Relaxed structures from a DFT study of interstitial F in GaN (P63mc)

They can include metastable forms and reference structures, such as a clean host or a free molecule. Learned potentials proposed many of the starting structures, and made any amorphous part.

A periodic cell (FGa78N78, charge -1), relaxed in r2SCAN:
157
Lattice="11.1433 -2.7573 5.1844 -1.5919 -8.2718 10.3687 6.3676 -5.5145 -10.3687" pbc="T T T"
N 7.956 -6.44 -8.407
Ga 6.359 -7.357 -7.779
N 6.365 -7.357 -5.828
N 9.552 -7.352 -5.829
N 12.739 -7.35 -5.831
N 4.795 -4.595 -5.821
Ga 6.368 -9.192 -5.185
Ga 4.772 -6.436 -5.18
Ga 7.953 -6.435 -5.195
Ga 11.145 -6.431 -5.192
N 7.953 -6.425 -3.254
N 6.375 -9.192 -3.231
N 9.554 -9.19 -3.249
N 12.737 -9.192 -3.249
N 15.911 -9.188 -3.224
N 4.797 -6.438 -3.227
N 11.148 -6.432 -3.249
N 3.184 -3.677 -3.235
N 6.366 -3.675 -3.226
Ga 4.788 -10.117 -2.589
Ga 7.972 -10.103 -2.587
Ga 11.145 -10.126 -2.615
Ga 14.318 -10.108 -2.584
Ga 6.381 -7.353 -2.591
Ga 15.916 -7.351 -2.589
Ga 9.545 -7.344 -2.614
Ga 12.75 -7.346 -2.613
Ga 4.77 -4.6 -2.593
Ga 7.957 -4.598 -2.589
N 11.144 -10.189 -0.705
N 9.486 -7.311 -0.704
N 12.806 -7.314 -0.703
N 6.371 -12.863 -0.635
N 4.778 -10.114 -0.635
N 7.957 -10.11 -0.639
N 14.332 -10.114 -0.637
N 3.199 -7.364 -0.604
N 6.355 -7.354 -0.637
N 4.772 -4.597 -0.637
N 7.95 -4.579 -0.637
N 11.146 -4.59 -0.636
N 3.178 -1.842 -0.637
Ga 11.143 -11.965 -0.016
Ga 4.778 -11.949 0.003
Ga 7.963 -11.941 0.005
Ga 14.329 -11.946 0.004
Ga 3.187 -9.199 0.011
Ga 6.373 -9.193 0.006
Ga 9.571 -9.179 0.009
Ga 12.718 -9.182 0.01
Ga 11.146 -6.455 0.01
Ga 4.779 -6.434 0.012
Ga 7.948 -6.425 -0.013
Ga 14.342 -6.425 -0.012
Ga 3.177 -3.681 -0.002
Ga 6.362 -3.673 0
Ga 9.555 -3.681 0.004
Ga 1.595 -0.912 0.011
F 11.144 -8.272 0.78
N 11.141 -11.947 1.945
N 7.959 -6.432 1.947
N 9.549 -14.705 1.953
N 4.773 -11.951 1.956
N 7.944 -11.966 1.958
N 14.346 -11.966 1.958
N 3.176 -9.193 1.961
N 6.342 -9.197 1.96
N 9.455 -9.244 2.026
N 12.828 -9.247 2.027
N 1.59 -6.435 1.952
N 4.779 -6.433 1.963
N 11.143 -6.324 2.027
N 3.183 -3.678 1.953
N 6.367 -3.674 1.953
N 9.543 -3.653 1.957
Ga 6.361 -12.876 2.596
Ga 9.551 -12.86 2.587
Ga 12.734 -12.854 2.586
Ga 4.762 -10.112 2.599
Ga 7.912 -10.137 2.631
Ga 11.141 -10.094 2.585
Ga 14.374 -10.136 2.629
Ga 3.182 -7.352 2.588
Ga 6.376 -7.357 2.591
Ga 9.563 -7.359 2.585
Ga 12.722 -7.361 2.585
Ga 1.588 -4.597 2.586
Ga 4.777 -4.594 2.59
Ga 7.965 -4.597 2.587
Ga 11.143 -4.539 2.629
Ga 3.184 -1.839 2.591
Ga 6.368 -1.835 2.587
N 14.329 -15.618 4.542
N 6.369 -12.867 4.546
N 9.551 -12.865 4.542
N 12.735 -12.859 4.54
N 1.598 -10.094 4.547
N 6.373 -7.357 4.544
N 3.184 -7.349 4.54
N 1.592 -4.595 4.538
N 4.778 -4.595 4.54
N 7.962 -4.595 4.541
N 4.772 -10.109 4.552
N 7.938 -10.123 4.582
N 11.139 -10.111 4.552
N 9.549 -7.352 4.553
N 12.733 -7.353 4.553
N 11.141 -4.57 4.58
Ga 12.739 -14.696 5.173
Ga 7.959 -11.958 5.198
Ga 4.781 -11.948 5.19
Ga 11.142 -11.945 5.184
Ga 3.183 -9.184 5.187
Ga 6.36 -9.191 5.199
Ga 9.544 -9.194 5.178
Ga 12.736 -9.195 5.176
Ga 1.593 -6.431 5.182
Ga 4.779 -6.438 5.172
Ga 7.962 -6.433 5.184
Ga 11.141 -6.427 5.175
Ga 3.184 -3.677 5.177
Ga 6.37 -3.675 5.176
Ga 9.543 -3.667 5.195
N 12.75 -14.695 7.114
N 7.96 -11.955 7.148
N 11.139 -11.95 7.138
N 3.181 -9.193 7.14
N 6.364 -9.194 7.149
N 9.548 -9.193 7.139
N 4.777 -6.453 7.113
N 1.6 -6.425 7.135
N 7.957 -6.433 7.139
N 11.139 -6.435 7.135
Ga 9.553 -12.876 7.786
Ga 12.729 -12.868 7.78
Ga 1.585 -10.114 7.776
Ga 4.771 -10.11 7.781
Ga 7.96 -10.115 7.779
Ga 11.142 -10.111 7.775
Ga 3.186 -7.353 7.775
Ga 6.367 -7.353 7.779
Ga 9.549 -7.354 7.775
Ga 0.012 -7.341 7.78
N 4.771 -10.107 9.733
N 7.963 -10.113 9.732
N 11.146 -10.108 9.73
N 3.174 -7.367 9.728
N 6.379 -7.367 9.73
N 9.554 -7.355 9.73
Ga 11.141 -11.949 10.375
Ga 3.176 -9.195 10.369
Ga 6.371 -9.196 10.368
Ga 9.554 -9.192 10.368
N 11.152 -11.925 12.329
N 6.364 -9.182 12.321
N 9.559 -9.193 12.322
Ga 7.957 -10.096 12.959
